Relaxed crystal structures

Na2AsH (Cmcm), relaxed in r2SCAN:
{"group": "Cmcm", "cell": {"a": 7.275, "b": 6.585, "c": 7.256}, "sites": [["Na", "8e", 0.2485, 0, 0], ["As", "4c", 0, 0.2604, 0.25], ["H", "4c", 0, 0.0265, 0.25]]}

Sr2AsH (R-3m), relaxed in r2SCAN:
{"group": "R-3m", "cell": {"a": 4.49, "c": 19.023}, "sites": [["Sr", "6c", 0, 0, 0.2501], ["As", "3a", 0, 0, 0], ["H", "3b", 0, 0, 0.5]]}

Na2SbH (Cmcm), relaxed in r2SCAN:
{"group": "Cmcm", "cell": {"a": 7.782, "b": 6.956, "c": 7.695}, "sites": [["Na", "8e", 0.2414, 0, 0], ["Sb", "4c", 0, 0.2677, 0.25], ["H", "4c", 0, 0.0182, 0.25]]}

Sr2BiH (P4/nmm), relaxed in r2SCAN:
{"group": "P4/nmm", "origin": 2, "cell": {"a": 4.93, "c": 9.306}, "sites": [["Sr", "2b", 0.75, 0.25, 0.5], ["Sr", "2c", 0.25, 0.25, 0.148], ["Bi", "2c", 0.25, 0.25, 0.7772], ["H", "2c", 0.25, 0.25, 0.4155]]}

K2BiH (Cmcm), relaxed in r2SCAN:
{"group": "Cmcm", "cell": {"a": 8.799, "b": 8.12, "c": 8.666}, "sites": [["K", "8e", 0.2344, 0, 0], ["Bi", "4c", 0, 0.2697, 0.25], ["H", "4c", 0, 0.0438, 0.25]]}

Cs2BiH (Cmcm), relaxed in r2SCAN:
{"group": "Cmcm", "cell": {"a": 9.593, "b": 8.979, "c": 9.504}, "sites": [["Cs", "8e", 0.2374, 0, 0], ["Bi", "4c", 0, 0.2632, 0.25], ["H", "4c", 0, 0.059, 0.25]]}

Rb2BiH (Cmcm), relaxed in r2SCAN:
{"group": "Cmcm", "cell": {"a": 9.175, "b": 8.543, "c": 9.066}, "sites": [["Rb", "8e", 0.2358, 0, 0], ["Bi", "4c", 0, 0.2666, 0.25], ["H", "4c", 0, 0.0519, 0.25]]}

NbHS2 (P63/mmc), relaxed in r2SCAN:
{"group": "P6_3/mmc", "cell": {"a": 3.339, "c": 13.351}, "sites": [["Nb", "2b", 0, 0, 0.25], ["S", "4f", "1/3", "2/3", 0.1278], ["H", "2d", "1/3", "2/3", 0.75]]}

Rb2BiH (Pnma), relaxed in r2SCAN:
{"group": "Pnma", "cell": {"a": 8.98, "b": 6.082, "c": 11.399}, "sites": [["Rb", "4c", 0.1553, 0.25, 0.4227], ["Rb", "4c", 0.0413, 0.25, 0.8027], ["Bi", "4c", 0.2194, 0.25, 0.0981], ["H", "4c", 0.3686, 0.25, 0.2076]]}

Rb2BiH (Pnma), relaxed in r2SCAN:
{"group": "Pnma", "cell": {"a": 12.41, "b": 9.12, "c": 6.267}, "sites": [["Rb", "8d", 0.1191, -0.0017, 0.2582], ["Bi", "4c", 0.8681, 0.25, 0.2423], ["H", "4c", 0.979, 0.25, 0.0494]]}

Rb2BiH (Pnma), relaxed in r2SCAN:
{"group": "Pnma", "cell": {"a": 8.494, "b": 6.072, "c": 11.943}, "sites": [["Rb", "4c", 0.3325, 0.25, 0.4486], ["Rb", "4c", -0.0483, 0.25, 0.6771], ["Bi", "4c", 0.261, 0.25, 0.1362], ["H", "4c", 0.4624, 0.25, 0.0792]]}

Cs2BiH (Pnma), relaxed in r2SCAN:
{"group": "Pnma", "cell": {"a": 8.983, "b": 6.404, "c": 12.286}, "sites": [["Cs", "4c", 0.3395, 0.25, 0.4211], ["Cs", "4c", -0.0209, 0.25, 0.6781], ["Bi", "4c", 0.2487, 0.25, 0.1065], ["H", "4c", 0.4526, 0.25, 0.0995]]}

K2BiH (Pnma), relaxed in r2SCAN:
{"group": "Pnma", "cell": {"a": 8.117, "b": 5.819, "c": 11.395}, "sites": [["K", "4c", 0.3329, 0.25, 0.455], ["K", "4c", -0.0517, 0.25, 0.6764], ["Bi", "4c", 0.2615, 0.25, 0.1426], ["H", "4c", 0.4693, 0.25, 0.0767]]}

Cs2BiH (Pnma), relaxed in r2SCAN:
{"group": "Pnma", "cell": {"a": 9.459, "b": 6.356, "c": 11.861}, "sites": [["Cs", "4c", 0.1478, 0.25, 0.4209], ["Cs", "4c", 0.0442, 0.25, 0.8106], ["Bi", "4c", 0.2222, 0.25, 0.0972], ["H", "4c", 0.3558, 0.25, 0.2087]]}

Cs2BiH (Cmcm), relaxed in r2SCAN:
{"group": "Cmcm", "cell": {"a": 6.557, "b": 11.485, "c": 8.865}, "sites": [["Cs", "4a", 0, 0, 0], ["Cs", "4c", 0, 0.6685, 0.25], ["Bi", "4c", 0, 0.3533, 0.25], ["H", "4c", 0, 0.193, 0.25]]}

Cs2BiH (Pnma), relaxed in r2SCAN:
{"group": "Pnma", "cell": {"a": 9.662, "b": 6.38, "c": 11.437}, "sites": [["Cs", "4c", 0.0207, 0.25, 0.1821], ["Cs", "4c", 0.1647, 0.25, 0.5763], ["Bi", "4c", 0.2537, 0.25, 0.8866], ["H", "4c", 0.3333, 0.25, 0.0334]]}
